Relaxed structures: P63/mmc Sc2O2S(0001) on Pn-3m Cu2O(111)

3 cells of Sc2O2S(0001) on 1 of Cu2O(111), with [01-10] along [10-1]; the film is strained by −1.9% and −1.9% in the plane and +1.5% along its normal. The learned potential PET-MAD placed the film on the substrate, for up to three pairs of terminations. DFT then relaxed up to 6 Å on each side of the interface, with the rest of the substrate held and the rest of the film rigid, and the same atoms of each slab alone.

The interface (36 Cu, 36 O, 9 S and 18 Sc atoms), relaxed in r2SCAN+rVV10:
99
Lattice="5.996 0 0 -2.998 5.1927 0 0 0 53.76" pbc="T T F"
O 3 1.224 7.045
Cu 1.522 0.423 7.7
Cu 4.491 0.457 7.715
Cu 2.971 2.905 7.71
Cu 0.072 2.359 7.936
O 2.999 4.689 8.2
O -0.015 3.45 9.487
Cu 3.003 4.962 10.037
Cu -0.007 5.174 10.065
Cu -1.495 2.601 10.152
Cu 1.473 2.615 10.167
O 2.986 1.71 10.674
O 0 0 11.871
Cu 0 1.731 12.483
Cu 2.998 1.731 12.483
Cu -1.499 4.327 12.483
Cu 1.499 4.327 12.483
O 0 3.462 13.095
O 2.998 1.731 14.319
Cu 1.499 0.865 14.931
Cu 4.497 0.865 14.931
Cu 0 3.462 14.931
Cu 2.998 3.462 14.931
O 0 0 15.543
O 0 3.462 16.767
Cu 0 0 17.379
Cu 2.998 0 17.379
Cu -1.499 2.596 17.379
Cu 1.499 2.596 17.379
O 2.998 1.731 17.991
O 0 0 19.215
Cu 0 1.731 19.827
Cu 2.998 1.731 19.827
Cu -1.499 4.327 19.827
Cu 1.499 4.327 19.827
O 0 3.462 20.438
O 2.998 1.731 21.662
Cu 1.499 0.865 22.274
Cu 4.497 0.865 22.274
Cu 0 3.462 22.274
Cu 2.998 3.462 22.274
O 5.995 0 22.839
O 0.016 3.476 24.1
Cu 0.063 0.011 24.657
Cu 3.036 0.037 24.747
Cu 1.556 2.606 24.715
Cu -1.504 2.622 24.773
O 3.021 1.742 25.502
O 0.127 0.056 26.479
Cu -0.062 1.855 26.815
Cu 1.605 4.316 26.818
Cu -1.331 4.346 26.919
Cu 2.405 1.733 27.303
O 0.168 3.51 27.578
O 1.71 1.735 29.111
O 4.595 0.14 29.288
O -1.578 3.564 29.38
Sc 0.525 3.577 29.632
Sc 0.544 0.08 29.929
Sc 3.598 1.814 29.982
S -0.379 1.853 31.64
S 2.572 0.077 31.66
S 2.522 3.551 31.672
Sc 0.573 0.093 33.467
Sc 3.563 1.831 33.469
Sc 0.576 3.562 33.463
O 4.572 0.108 34.001
O 1.571 1.822 34.009
O -1.429 3.555 34.001
O 0.572 0.098 35.651
O 3.57 1.829 35.651
O 0.572 3.56 35.651
Sc 4.569 0.097 36.195
Sc 1.572 1.828 36.195
Sc -1.427 3.559 36.195
S 2.571 0.096 38.004
S -0.427 1.827 38.004
S 2.571 3.558 38.004
Sc 4.569 0.097 39.813
Sc 1.571 1.828 39.813
Sc -1.427 3.558 39.813
O 0.572 0.097 40.356
O 3.57 1.827 40.356
O 0.572 3.558 40.356
O 4.566 0.096 42.005
O 1.569 1.827 42.005
O -1.429 3.558 42.005
Sc 0.57 0.095 42.541
Sc 3.568 1.826 42.541
Sc 0.57 3.557 42.541
S 2.568 0.095 44.344
S -0.43 1.825 44.344
S 2.568 3.556 44.344
Sc 0.569 0.096 46.14
Sc 3.567 1.827 46.14
Sc 0.569 3.558 46.14
O 4.567 0.098 46.744
O 1.569 1.829 46.744
O -1.429 3.56 46.744

The strained slab of P63/mmc Sc2O2S(0001) alone (18 O, 9 S and 18 Sc atoms), relaxed in r2SCAN+rVV10:
45
Lattice="5.996 0 0 -2.998 5.1927 0 0 0 30.72" pbc="T T F"
O 4.571 0.102 6.623
O 1.573 1.833 6.623
O -1.425 3.564 6.623
Sc 0.574 0.103 7.217
Sc 3.572 1.833 7.217
Sc 0.574 3.564 7.218
S 2.573 0.102 9.015
S -0.425 1.833 9.015
S 2.573 3.563 9.015
Sc 0.574 0.102 10.821
Sc 3.572 1.833 10.821
Sc 0.574 3.563 10.821
O 4.571 0.102 11.36
O 1.573 1.832 11.36
O -1.425 3.563 11.36
O 0.574 0.102 13.005
O 3.572 1.832 13.005
O 0.574 3.563 13.005
Sc 4.571 0.101 13.549
Sc 1.573 1.832 13.549
Sc -1.425 3.563 13.549
S 2.573 0.1 15.358
S -0.425 1.83 15.358
S 2.573 3.561 15.358
Sc 4.571 0.1 17.167
Sc 1.573 1.831 17.167
Sc -1.425 3.562 17.167
O 0.574 0.1 17.711
O 3.572 1.831 17.711
O 0.574 3.562 17.711
O 4.568 0.099 19.36
O 1.57 1.83 19.36
O -1.428 3.561 19.36
Sc 0.572 0.099 19.895
Sc 3.57 1.83 19.895
Sc 0.572 3.561 19.895
S 2.57 0.098 21.699
S -0.428 1.829 21.699
S 2.57 3.56 21.699
Sc 0.571 0.1 23.494
Sc 3.569 1.831 23.494
Sc 0.571 3.562 23.494
O 4.569 0.102 24.098
O 1.571 1.833 24.098
O -1.427 3.563 24.098
